Relaxed structures from a DFT study of an O vacancy near the interface of HfO2/SiO2 on Si(001)

They can include metastable forms and reference structures, such as a clean host or a free molecule. Learned potentials proposed many of the starting structures, and made any amorphous part.

A reaction's end (H6Hf33O129Si122), relaxed in r2SCAN:
290
Lattice="10.8885 0 0 0 10.8885 0 1.0762 -0.3654 37.9438" pbc="T T T"
O 2.871 2.743 0.126
O 8.336 8.124 0.175
Si 9.477 9.283 0.235
Si 4.05 3.871 0.265
Si 1.609 1.747 0.404
Si 2.022 7.061 0.353
Si 4.123 9.398 0.379
Si 7.531 1.813 0.545
Si 7.217 6.985 0.475
Si 9.205 3.593 0.575
Si 0.264 8.167 1.511
Si 2.852 0.064 1.58
Si 5.697 2.801 1.626
Si 8.51 0.038 1.687
Si 3.052 5.481 1.696
Si 5.653 8.216 1.713
Si 0.122 2.786 1.833
Si 8.333 5.399 1.767
Si 4.297 1.393 2.941
Si 1.586 4.178 3.043
Si 9.81 6.811 2.962
Si 1.555 9.547 2.966
Si 7.058 9.591 3.014
Si 6.953 4.12 3.13
Si 4.368 6.823 3.1
Si 9.809 1.311 3.167
Si 5.656 0.047 4.349
Si 2.957 2.756 4.34
Si 8.431 8.183 4.33
Si 8.375 2.723 4.41
Si 0.24 5.512 4.408
Si 2.939 8.209 4.354
Si 0.287 -0.034 4.461
Si 5.674 5.487 4.503
Si 7.008 1.379 5.749
Si 9.762 4.111 5.74
Si 1.595 6.865 5.748
Si 4.315 9.563 5.728
Si 1.638 1.391 5.753
Si 4.279 4.098 5.766
Si 7.09 6.857 5.768
Si 9.763 9.512 5.756
Si 2.985 0.04 7.123
Si 8.392 0.01 7.073
Si 0.246 2.749 7.093
Si 5.666 2.749 7.102
Si 2.938 5.49 7.095
Si 8.425 5.471 7.127
Si 0.235 8.181 7.128
Si 5.695 8.213 7.098
Si 9.75 1.374 8.427
Si 4.326 6.83 8.445
Si 4.347 1.401 8.492
Si 1.594 4.134 8.456
Si 7.03 4.103 8.457
Si 9.779 6.826 8.501
Si 1.604 9.551 8.458
Si 7.06 9.566 8.47
Si 5.728 0.046 9.835
Si 11.097 0.007 9.787
Si 8.383 2.72 9.796
Si 2.989 2.809 9.805
Si 5.673 5.466 9.814
Si 11.134 5.462 9.85
Si 2.988 8.203 9.809
Si 8.403 8.195 9.84
Si 1.599 1.405 11.043
Si 9.72 4.084 11.144
Si 7.064 1.39 11.243
Si 4.349 4.134 11.241
Si 1.634 6.841 11.172
Si 7.016 6.828 11.172
Si 4.383 9.557 11.159
Si 9.751 9.561 11.216
Si 3.003 0.112 12.373
Si 11.106 2.686 12.408
Si 8.355 5.443 12.504
Si 11.161 8.197 12.521
Si 8.382 -0.003 12.634
Si 5.715 2.76 12.621
Si 3.004 5.547 12.583
Si 5.713 8.197 12.58
Si 1.567 4.077 13.7
Si 1.709 9.627 13.718
Si 9.766 6.798 13.801
Si 9.827 1.349 13.894
Si 4.319 1.352 13.897
Si 7.042 4.138 14.015
Si 4.302 6.945 14.03
Si 7.05 9.515 14.061
Si 10.94 5.21 15.037
Si 0.604 0.214 15.13
Si 2.669 2.556 15.053
Si 8.757 2.974 15.168
Si 3.363 8.836 15.174
Si 5.175 10.445 15.178
Si 5.901 5.804 15.31
Si 8.3 7.86 15.284
O 1.612 1.423 15.573
O 9.854 4.111 15.662
O 7.12 6.815 15.714
H 0.788 5.886 16.13
O 3.078 3.356 16.411
O 8.225 2.163 16.491
O 11.267 10.297 16.543
H 5.457 -0.03 16.583
O 9.117 8.133 16.676
O 2.64 8.793 16.673
O 5.197 5.484 16.751
Si 1.382 9.43 17.497
O 6.412 3.463 17.78
Si 7.836 2.703 17.967
Si 2.576 3.448 17.951
O 1.045 4.052 18.021
Si 9.879 7.618 18.009
Si 5.343 4.63 18.108
O 10.01 5.996 18.077
O 11.382 8.214 18.082
O 9.143 3.557 18.461
O 2.634 1.984 18.613
O 3.83 4.28 18.617
Si 10.47 4.528 18.629
O 1.963 10.331 18.708
O 7.454 1.518 18.979
O 6.092 5.434 19.313
O 9.029 8.226 19.269
Si 2.039 0.825 19.558
O 11.415 1.32 19.931
O 6.667 10.079 20.052
O 10.715 4.599 20.213
Si 7.49 0.582 20.293
O 9.084 0.319 20.527
H 9.753 6.623 20.844
O 2.901 0.629 20.904
Si 6.311 5.225 20.896
Si 9.293 8.015 20.861
Si 10.362 1.087 21.111
Hf 5.971 8.744 21.325
O 7.841 4.971 21.441
O 5.281 4.095 21.467
O 6.011 6.643 21.58
O 10.292 8.964 21.612
O 6.99 1.288 21.652
O 3.261 5.76 21.676
O 7.91 8.154 21.779
Hf 9.816 4.508 21.911
O 4.067 8.312 21.871
O 10 2.475 21.967
O 1.512 7.683 22.145
O 2.821 3.159 22.209
Si 3.878 4.364 22.228
O 11.014 0.31 22.375
Si 2.991 7.198 22.363
O 5.512 10.193 22.61
Hf 3.081 1.049 22.835
H 9.565 6.475 22.811
O 11.342 4.849 23.146
Hf 11.539 9.221 23.124
Hf 7.591 6.519 23.239
O 2.548 9.959 23.297
Hf 6.551 0.849 23.555
O 4.864 1.933 23.604
O 1.549 1.84 23.775
O 3.838 4.606 23.881
O 6.463 4.973 23.886
Hf 10.403 1.533 24.035
O 8.374 1.889 24.043
O 8.878 4.688 24.022
O 3.326 7.215 24.037
O 5.889 7.601 24.014
Hf 4.423 9.172 24.126
Hf 1.848 3.844 24.238
Hf 10.354 6.03 24.726
O 11.407 7.829 24.661
O 8.594 7.357 24.795
O 10.62 10.582 24.758
O 6.147 10.155 24.941
Hf 5.046 5.943 25.015
O 3.653 0.348 25.07
Hf 7.475 3.558 25.062
O 10.981 3.084 25.297
O 1.331 5.488 25.482
O 6.542 1.661 25.576
Hf 4.515 2.187 25.754
O 2.696 3.011 25.941
O 5.555 4.002 25.98
Hf 2.113 7.312 26.006
O 3.684 8.764 26.022
O 6.624 6.278 26.392
O 3.716 6.021 26.507
O 8.561 9.742 26.513
O 9.734 6.004 26.626
Hf 8.243 7.562 26.795
Hf 10.476 10.394 26.81
Hf 6.785 10.627 26.785
O 1.411 0.765 26.868
O 7.962 3.749 26.947
O 1.246 9.11 26.872
Hf 2.979 10.463 26.901
O 9.874 1.436 27.028
Hf 0.906 2.704 27.191
O 4.654 0.873 27.37
O 6.452 8.81 27.584
Hf 6.465 4.896 27.931
O 9.938 7.954 28.029
O 1.905 6.901 28.072
O 7.234 1.117 28.217
O 10.352 3.903 28.217
O 2.202 3.794 28.335
Hf 8.845 2.477 28.397
O 4.864 3.651 28.499
Hf 3.337 5.477 28.496
O 7.985 6.162 28.578
Hf 9.918 5.851 28.754
O 5.179 6.379 28.875
O 2.742 9.705 28.865
O 10.589 10.334 28.89
Hf 11.691 8.504 28.981
Hf 5.565 1.857 29.233
O 0.899 1.865 29.36
O 7.271 3.451 29.428
Hf 5.729 8.318 29.41
O 5.37 10.477 29.684
O 3.691 1.493 29.916
O 11.036 6.933 30.119
Hf 2.336 2.972 30.211
O 9.256 1.871 30.292
O 2.866 5.117 30.388
O 7.35 8.204 30.381
Hf 3.556 10.349 30.527
Hf 10.876 0.486 30.6
O 9.512 4.656 30.75
O 4.363 8.462 30.902
O 0.911 9.357 30.89
O 5.829 2.481 31.256
Hf 7.906 3.238 31.41
O 1.915 0.851 31.622
O 1.033 3.678 31.666
Si 7.686 8.401 31.948
Si 10.555 4.497 31.963
O 3.486 3.383 32.072
O 7.043 4.923 32.078
Hf 11.141 7.86 32.137
O 9.148 7.84 32.208
O 9.858 0.079 32.288
O 2.369 7.209 32.27
O 7.436 9.948 32.325
Si 4.806 2.592 32.523
Hf 2.491 5.183 32.466
O 7.791 1.702 32.646
O 11.212 5.809 32.625
O 3.185 9.834 32.712
O 6.474 7.586 32.764
Si 8.386 0.239 32.933
O 4.229 1.118 32.909
Si 2.72 0.47 33.007
O 4.699 5.94 32.954
Hf 4.031 7.95 32.966
O 9.736 3.588 33.07
Si 6.349 5.933 33.097
O 5.426 3.314 33.848
O 11.184 8.716 33.923
O 1.9 0.774 34.329
O 2.409 5.197 34.429
O 7.168 5.832 34.507
O 8.242 0.06 34.557
Si 9.962 3.439 34.729
O 3.389 7.619 34.823
O 11.488 2.884 35.068
O 9.24 7.471 35.233
O 3.468 2.546 35.329
O 8.768 2.512 35.262
O 9.62 4.915 35.28
Si 1.938 1.962 35.443
Si 5.097 2.8 35.374
Si 2.417 6.453 35.443
Si 10.738 8.141 35.353
O 6.179 1.57 35.53
Si 8.469 6.063 35.465
Si 7.792 1.242 35.561
O 11.799 6.982 35.738
O 5.434 3.821 36.603
O 10.797 9.239 36.582
O 1.854 1.279 36.911
O 2.857 5.889 36.905
O 7.854 6.005 36.968
O 8.146 0.782 37.06
H 5.847 9.6 37.11
H 10.774 3.655 37.194
O 4.12 7.892 37.851

A reaction's end (H6Hf33O129Si122), relaxed in HSE06:
290
Lattice="10.8885 0 0 0 10.8885 0 1.0762 -0.3654 37.9438" pbc="T T T"
O 2.854 2.732 0.163
O 8.317 8.122 0.214
Si 4.035 3.851 0.291
Si 9.466 9.269 0.264
Si 1.597 1.732 0.428
Si 2.008 7.059 0.374
Si 4.102 9.399 0.429
Si 7.203 6.979 0.499
Si 7.511 1.803 0.58
Si 9.176 3.581 0.623
Si 0.244 8.152 1.545
Si 2.828 0.06 1.628
Si 8.487 0.022 1.715
Si 5.673 2.786 1.661
Si 3.03 5.469 1.716
Si 5.633 8.202 1.744
Si 8.306 5.394 1.804
Si 0.102 2.769 1.856
Si 4.269 1.39 2.985
Si 9.783 6.806 2.999
Si 1.525 9.54 3.002
Si 7.032 9.583 3.046
Si 1.559 4.17 3.067
Si 4.34 6.812 3.127
Si 9.781 1.302 3.194
Si 6.922 4.115 3.161
Si 5.628 0.038 4.383
Si 8.347 2.718 4.436
Si 2.924 2.754 4.376
Si 0.213 5.502 4.438
Si 2.91 8.2 4.382
Si 8.401 8.179 4.367
Si 0.253 -0.041 4.494
Si 5.641 5.48 4.535
Si 1.6 1.389 5.785
Si 6.976 1.379 5.779
Si 4.244 4.099 5.801
Si 9.728 4.106 5.77
Si 1.563 6.862 5.779
Si 7.053 6.852 5.802
Si 9.728 9.514 5.794
Si 4.279 9.557 5.759
Si 8.356 0.016 7.11
Si 0.207 2.745 7.127
Si 5.63 2.747 7.132
Si 2.904 5.492 7.132
Si 5.655 8.208 7.133
Si 2.946 0.035 7.153
Si 8.388 5.466 7.157
Si 11.088 8.177 7.158
Si 4.305 1.399 8.517
Si 9.707 1.383 8.473
Si 1.553 4.136 8.484
Si 6.99 4.103 8.491
Si 4.285 6.832 8.49
Si 9.736 6.828 8.53
Si 1.56 9.551 8.493
Si 7.019 9.568 8.497
Si 11.047 0.003 9.824
Si 8.335 2.731 9.847
Si 2.945 2.806 9.828
Si 5.686 0.048 9.859
Si 5.64 5.466 9.854
Si 11.09 5.465 9.875
Si 2.941 8.208 9.852
Si 8.359 8.2 9.868
Si 1.55 1.408 11.067
Si 9.673 4.112 11.186
Si 1.572 6.847 11.207
Si 6.979 6.841 11.212
Si 4.343 9.569 11.192
Si 7.011 1.383 11.282
Si 4.307 4.126 11.264
Si 9.691 9.564 11.258
Si 2.961 0.126 12.398
Si 11.044 2.683 12.424
Si 2.954 5.54 12.588
Si 8.334 5.494 12.565
Si 5.67 8.209 12.616
Si 11.093 8.2 12.565
Si 8.312 -0.014 12.689
Si 5.662 2.752 12.656
Si 1.51 4.079 13.694
Si 1.657 9.636 13.721
Si 4.257 1.352 13.947
Si 9.765 1.355 13.92
Si 9.714 6.856 13.93
Si 7.008 4.15 14.011
Si 4.246 6.943 14.025
Si 6.979 9.506 14.145
Si 0.545 0.211 15.137
Si 2.586 2.565 15.072
Si 10.922 5.222 15.061
Si 8.719 3.007 15.185
Si 3.253 8.783 15.193
Si 5.065 10.417 15.228
Si 5.845 5.793 15.288
Si 8.218 7.885 15.464
O 1.542 1.421 15.585
O 9.831 4.124 15.656
O 7.043 6.795 15.759
H 0.812 5.831 16.162
O 2.94 3.403 16.418
O 8.184 2.26 16.535
O 11.191 10.273 16.532
H 5.349 -0.06 16.633
O 2.441 8.626 16.642
O 5.097 5.405 16.681
O 8.88 8.161 16.947
Si 1.272 9.384 17.5
O 6.451 3.581 17.913
Si 7.859 2.792 18.025
Si 2.534 3.458 17.98
O 10.005 6.022 18.037
Si 5.289 4.685 18.102
O 1.035 4.089 18.185
Si 9.733 7.612 18.23
O 11.183 8.339 18.246
O 9.197 3.581 18.533
O 2.62 1.971 18.579
O 3.804 4.261 18.622
O 2.032 10.291 18.605
Si 10.46 4.62 18.716
O 7.491 1.577 18.993
O 5.916 5.639 19.25
Si 2.06 0.767 19.475
O 8.937 7.887 19.634
O 11.415 1.177 19.827
O 6.549 10.153 19.888
Si 7.517 0.535 20.208
O 10.621 4.879 20.299
O 9.094 0.135 20.356
O 2.918 0.587 20.824
Si 6.324 5.289 20.776
Si 10.338 0.932 20.972
O 7.763 4.64 21.095
Si 8.973 7.869 21.294
Hf 5.902 8.91 21.257
O 5.243 4.237 21.401
O 6.274 6.763 21.461
O 7.121 1.166 21.634
O 3.189 5.787 21.696
O 9.953 2.34 21.752
Hf 9.607 4.323 21.838
O 10.163 8.764 21.853
O 4.125 8.28 21.955
O 1.564 7.78 22.127
O 7.665 8.735 22.082
O 2.881 3.138 22.171
Si 3.866 4.398 22.194
O 10.972 0.224 22.281
Si 3.001 7.221 22.401
H 10.328 6.639 22.609
H 11.1 6.645 22.619
O 5.227 10.41 22.563
Hf 3.202 0.991 22.731
O 11.198 4.493 23.168
Hf 11.518 9.25 23.169
Hf 7.519 6.722 23.277
O 2.549 9.985 23.318
Hf 6.58 0.862 23.514
O 4.911 1.977 23.599
O 1.603 1.758 23.669
O 3.833 4.618 23.846
O 6.458 5.046 23.809
O 8.835 4.985 23.79
Hf 10.462 1.562 23.895
O 8.432 2.104 23.949
O 3.311 7.22 24.064
O 5.834 7.632 24.084
Hf 4.413 9.224 24.138
Hf 1.875 3.757 24.18
O 10.62 -0.233 24.732
Hf 10.44 6.003 24.703
O 8.729 7.446 24.733
O 11.459 7.829 24.708
O 6.262 10.162 24.84
Hf 7.491 3.652 24.994
Hf 5.034 5.928 24.99
O 3.765 0.305 25.091
O 11.037 2.979 25.298
O 1.392 5.464 25.379
O 6.625 1.687 25.508
Hf 4.566 2.18 25.713
O 2.734 2.959 25.9
O 5.593 4.006 25.918
Hf 2.154 7.305 26.016
O 3.706 8.757 26.039
O 6.706 6.263 26.325
O 3.748 6.005 26.514
O 8.625 9.752 26.507
O 9.767 5.971 26.56
Hf 6.848 -0.242 26.725
Hf 8.315 7.57 26.741
Hf 10.542 10.416 26.793
O 1.476 0.741 26.873
O 7.994 3.758 26.892
O 1.297 9.112 26.888
Hf 3.044 10.454 26.93
O 9.948 1.429 27.098
Hf 0.949 2.672 27.187
O 4.729 0.884 27.353
O 6.504 8.838 27.547
Hf 6.52 4.917 27.895
O 9.997 7.907 27.983
O 1.928 6.865 28.065
O 7.272 1.132 28.17
O 10.396 3.91 28.196
O 2.255 3.767 28.327
Hf 8.874 2.501 28.378
O 4.92 3.672 28.458
Hf 3.389 5.451 28.497
O 8.04 6.167 28.534
Hf 9.969 5.855 28.729
O 5.227 6.397 28.842
O 2.796 9.693 28.885
O 10.625 10.301 28.873
Hf 0.843 8.498 28.976
Hf 5.608 1.866 29.201
O 0.932 1.852 29.367
O 7.299 3.461 29.408
Hf 5.78 8.34 29.383
O 5.419 10.49 29.667
O 3.736 1.501 29.895
O 11.056 6.934 30.108
Hf 2.364 2.961 30.215
O 9.272 1.863 30.264
O 2.905 5.094 30.382
O 7.386 8.218 30.373
Hf 3.621 10.363 30.536
Hf 10.894 0.471 30.582
O 9.55 4.636 30.758
O 4.434 8.481 30.901
O 0.915 9.349 30.884
O 5.861 2.486 31.247
Hf 7.935 3.234 31.399
O 1.95 0.84 31.61
O 1.072 3.679 31.671
Si 7.723 8.403 31.94
Si 10.592 4.488 31.973
O 3.519 3.379 32.069
O 7.083 4.912 32.096
Hf 11.169 7.857 32.142
O 9.181 7.841 32.194
O 9.887 0.088 32.279
O 2.413 7.205 32.256
O 7.476 9.945 32.332
Si 4.838 2.587 32.516
Hf 2.527 5.181 32.465
O 7.828 1.702 32.633
O 11.254 5.807 32.612
O 3.218 9.832 32.703
O 6.521 7.58 32.756
Si 8.421 0.242 32.933
O 4.256 1.108 32.88
Si 2.746 0.465 32.999
O 4.745 5.946 32.955
Hf 4.072 7.947 32.959
O 9.789 3.589 33.092
Si 6.393 5.933 33.102
O 5.436 3.293 33.856
O 11.19 8.706 33.934
O 1.929 0.774 34.32
O 2.449 5.214 34.425
O 7.198 5.838 34.517
O 8.273 0.067 34.556
Si 9.997 3.433 34.749
O 3.43 7.625 34.817
O 11.519 2.875 35.098
O 3.493 2.515 35.343
O 8.804 2.501 35.267
O 9.637 4.902 35.305
O 9.271 7.452 35.255
Si 5.116 2.779 35.385
Si 2.457 6.466 35.443
Si 10.761 8.133 35.369
O 6.21 1.563 35.527
Si 1.962 1.94 35.458
Si 8.491 6.054 35.488
Si 7.822 1.24 35.57
O 11.841 6.991 35.735
O 5.437 3.783 36.63
O 10.804 9.214 36.611
O 1.873 1.25 36.919
O 2.881 5.907 36.91
O 7.865 6.001 36.984
O 8.158 0.794 37.074
H 10.727 3.634 37.233
H 5.823 9.608 37.162
O 4.091 7.906 37.901

A reaction's end (H6Hf33O129Si122), relaxed in HSE06:
290
Lattice="10.8885 0 0 0 10.8885 0 1.0762 -0.3654 37.9438" pbc="T T T"
O 2.873 2.727 0.168
O 8.338 8.115 0.219
Si 4.048 3.854 0.293
Si 9.478 9.27 0.263
Si 1.613 1.731 0.433
Si 2.023 7.059 0.375
Si 4.123 9.393 0.414
Si 7.217 6.978 0.504
Si 7.526 1.803 0.581
Si 9.196 3.578 0.618
Si 0.264 8.157 1.537
Si 2.852 0.056 1.615
Si 8.508 0.024 1.711
Si 5.693 2.791 1.658
Si 3.049 5.471 1.714
Si 5.652 8.206 1.741
Si 8.328 5.391 1.796
Si 0.121 2.771 1.857
Si 4.295 1.385 2.969
Si 9.809 6.802 2.983
Si 1.552 9.538 2.991
Si 7.057 9.581 3.037
Si 1.583 4.169 3.061
Si 4.366 6.81 3.12
Si 9.807 1.298 3.188
Si 6.948 4.113 3.155
Si 8.43 8.174 4.348
Si 5.656 0.038 4.368
Si 2.953 2.749 4.359
Si 8.374 2.714 4.424
Si 0.238 5.502 4.424
Si 2.938 8.199 4.371
Si 0.284 -0.044 4.482
Si 5.67 5.479 4.524
Si 4.313 9.554 5.741
Si 1.635 1.384 5.767
Si 7.007 1.372 5.762
Si 4.275 4.091 5.782
Si 9.76 4.102 5.751
Si 7.088 6.849 5.783
Si 1.593 6.857 5.761
Si 9.76 9.504 5.772
Si 2.984 0.033 7.132
Si 8.39 0.005 7.082
Si 0.244 2.742 7.103
Si 5.664 2.741 7.112
Si 2.935 5.485 7.106
Si 8.424 5.463 7.135
Si 0.234 8.172 7.138
Si 5.694 8.206 7.108
Si 9.748 1.369 8.433
Si 4.344 1.394 8.498
Si 1.591 4.128 8.461
Si 7.028 4.096 8.462
Si 4.324 6.825 8.451
Si 9.777 6.819 8.507
Si 1.603 9.545 8.463
Si 7.058 9.56 8.475
Si 5.727 0.041 9.837
Si 11.095 0.001 9.786
Si 8.381 2.715 9.8
Si 2.987 2.804 9.806
Si 5.672 5.46 9.814
Si 2.988 8.199 9.812
Si 8.402 8.19 9.84
Si 11.133 5.456 9.852
Si 1.596 1.4 11.039
Si 9.719 4.081 11.143
Si 7.061 1.385 11.243
Si 4.347 4.13 11.238
Si 1.633 6.837 11.17
Si 7.014 6.824 11.167
Si 4.383 9.552 11.16
Si 9.75 9.556 11.212
Si 3.004 0.111 12.364
Si 11.103 2.68 12.401
Si 8.354 5.444 12.496
Si 11.16 8.193 12.512
Si 8.381 -0.01 12.627
Si 5.712 2.758 12.614
Si 3.005 5.545 12.577
Si 5.713 8.191 12.575
Si 1.567 4.075 13.684
Si 1.71 9.623 13.702
Si 9.763 6.799 13.794
Si 9.823 1.344 13.884
Si 4.316 1.35 13.888
Si 7.041 4.139 13.999
Si 4.305 6.941 14.024
Si 7.052 9.506 14.05
Si 2.664 2.556 15.041
Si 10.936 5.203 15.015
Si 0.605 0.212 15.11
Si 8.749 2.972 15.151
Si 3.366 8.835 15.154
Si 5.176 10.439 15.155
Si 5.906 5.8 15.302
Si 8.299 7.859 15.283
O 1.606 1.422 15.543
O 9.849 4.106 15.627
O 7.12 6.814 15.699
H 0.777 5.867 16.118
O 3.056 3.354 16.403
O 8.211 2.179 16.479
O 11.276 10.299 16.523
H 5.459 -0.044 16.561
O 5.217 5.469 16.745
O 9.107 8.13 16.68
O 2.65 8.802 16.654
Si 1.392 9.435 17.476
O 6.421 3.463 17.814
Si 2.571 3.453 17.944
Si 7.849 2.708 17.962
O 1.051 4.073 18.035
Si 9.889 7.627 18.005
Si 5.348 4.63 18.111
O 10.021 6.009 18.08
O 11.391 8.22 18.054
O 9.155 3.568 18.436
O 2.615 1.993 18.609
O 3.832 4.275 18.601
Si 10.472 4.54 18.632
O 1.968 10.336 18.689
O 7.493 1.516 18.973
O 6.074 5.444 19.322
O 9.063 8.24 19.276
Si 2.032 0.825 19.545
O 11.405 1.297 19.926
O 6.664 10.088 20.033
O 10.687 4.601 20.218
Si 7.492 0.583 20.287
O 9.078 0.309 20.55
H 9.756 6.616 20.837
O 2.894 0.639 20.89
Si 6.299 5.229 20.903
Si 9.297 8.007 20.869
Si 10.362 1.076 21.114
Hf 5.974 8.739 21.294
O 7.827 4.976 21.448
O 5.27 4.103 21.475
O 6.978 1.287 21.64
O 6 6.643 21.592
O 3.257 5.77 21.689
O 10.272 8.944 21.662
O 7.898 8.136 21.757
Hf 9.799 4.499 21.92
O 4.081 8.317 21.886
O 10.002 2.463 21.967
O 1.527 7.702 22.146
O 2.817 3.172 22.216
Si 3.871 4.374 22.238
O 11.022 0.306 22.376
Si 2.999 7.209 22.372
O 5.574 10.151 22.618
Hf 3.06 1.058 22.821
H 9.554 6.471 22.806
Hf 0.661 9.225 23.136
O 11.32 4.84 23.157
Hf 7.575 6.518 23.247
O 2.567 9.969 23.293
Hf 6.556 0.846 23.546
O 4.848 1.896 23.593
O 1.54 1.855 23.766
O 3.834 4.607 23.888
O 6.46 4.97 23.901
Hf 10.405 1.54 24.032
O 8.371 1.892 24.045
O 8.869 4.69 24.026
O 3.326 7.221 24.043
O 5.886 7.584 24.047
Hf 4.435 9.168 24.129
Hf 1.841 3.851 24.251
Hf 10.346 6.036 24.727
O 11.409 7.834 24.667
O 8.592 7.349 24.799
O 10.625 10.598 24.768
Hf 5.045 5.931 25.036
O 6.135 10.168 24.956
O 3.635 0.352 25.095
Hf 7.469 3.561 25.079
O 10.983 3.074 25.308
O 1.322 5.496 25.478
O 6.533 1.67 25.559
Hf 4.505 2.172 25.745
O 2.69 3.011 25.942
O 5.549 3.997 25.995
Hf 2.112 7.314 26.017
O 3.673 8.769 26.021
O 6.624 6.271 26.41
O 3.707 6.026 26.52
O 8.566 9.743 26.521
O 9.731 6.009 26.631
Hf 6.789 -0.259 26.794
Hf 8.246 7.558 26.802
Hf 10.481 10.405 26.821
O 1.412 0.764 26.893
O 1.246 9.113 26.887
Hf 2.979 10.461 26.918
O 7.95 3.745 26.967
O 9.88 1.441 27.055
Hf 0.904 2.701 27.205
O 4.656 0.883 27.375
O 6.465 8.818 27.601
Hf 6.467 4.9 27.952
O 9.94 7.943 28.039
O 1.9 6.898 28.079
O 7.227 1.128 28.218
O 10.349 3.905 28.229
O 2.204 3.788 28.348
Hf 8.842 2.482 28.415
O 4.869 3.667 28.532
Hf 3.336 5.475 28.51
O 7.99 6.164 28.588
Hf 9.922 5.857 28.758
O 5.172 6.391 28.886
O 2.745 9.7 28.885
O 10.592 10.328 28.898
Hf 11.689 8.504 28.992
Hf 5.563 1.861 29.244
O 0.897 1.867 29.388
Hf 5.735 8.326 29.426
O 7.271 3.447 29.45
O 5.366 10.478 29.686
O 3.694 1.495 29.932
O 11.032 6.934 30.129
Hf 2.337 2.975 30.227
O 9.246 1.857 30.301
O 2.855 5.111 30.397
O 7.35 8.218 30.405
Hf 3.559 10.353 30.543
Hf 10.871 0.48 30.612
O 9.521 4.631 30.788
O 4.379 8.476 30.925
O 0.898 9.352 30.9
O 5.837 2.468 31.279
Hf 7.909 3.233 31.432
O 1.917 0.839 31.638
O 1.049 3.675 31.695
Si 10.569 4.484 31.995
Si 7.696 8.405 31.968
O 3.502 3.391 32.076
O 7.051 4.914 32.115
O 9.156 7.843 32.218
Hf 11.145 7.854 32.152
O 9.864 0.082 32.305
O 2.383 7.209 32.285
O 7.449 9.947 32.358
Si 4.809 2.588 32.539
Hf 2.502 5.185 32.481
O 11.228 5.805 32.632
O 7.808 1.702 32.67
O 3.193 9.836 32.727
O 6.493 7.585 32.785
O 4.221 1.12 32.921
Si 8.399 0.24 32.958
Si 2.718 0.466 33.023
O 4.718 5.95 32.978
Hf 4.043 7.952 32.984
O 9.769 3.584 33.115
Si 6.365 5.936 33.124
O 5.417 3.299 33.872
O 11.18 8.701 33.944
O 1.903 0.774 34.346
O 2.424 5.209 34.442
O 7.18 5.837 34.533
O 8.257 0.061 34.581
Si 9.981 3.431 34.77
O 3.404 7.626 34.841
O 11.504 2.877 35.119
O 8.791 2.499 35.294
O 9.621 4.902 35.321
O 9.255 7.455 35.266
O 3.478 2.522 35.362
Si 5.103 2.782 35.398
Si 10.748 8.131 35.378
O 6.195 1.564 35.544
Si 1.948 1.944 35.475
Si 8.477 6.055 35.497
Si 2.435 6.461 35.459
Si 7.807 1.238 35.587
O 11.819 6.985 35.758
O 5.435 3.793 36.634
O 10.8 9.222 36.612
O 1.871 1.252 36.937
O 2.871 5.899 36.921
O 7.857 6.004 36.996
O 8.145 0.786 37.09
H 5.844 9.597 37.146
H 10.753 3.634 37.233
O 4.116 7.895 37.892
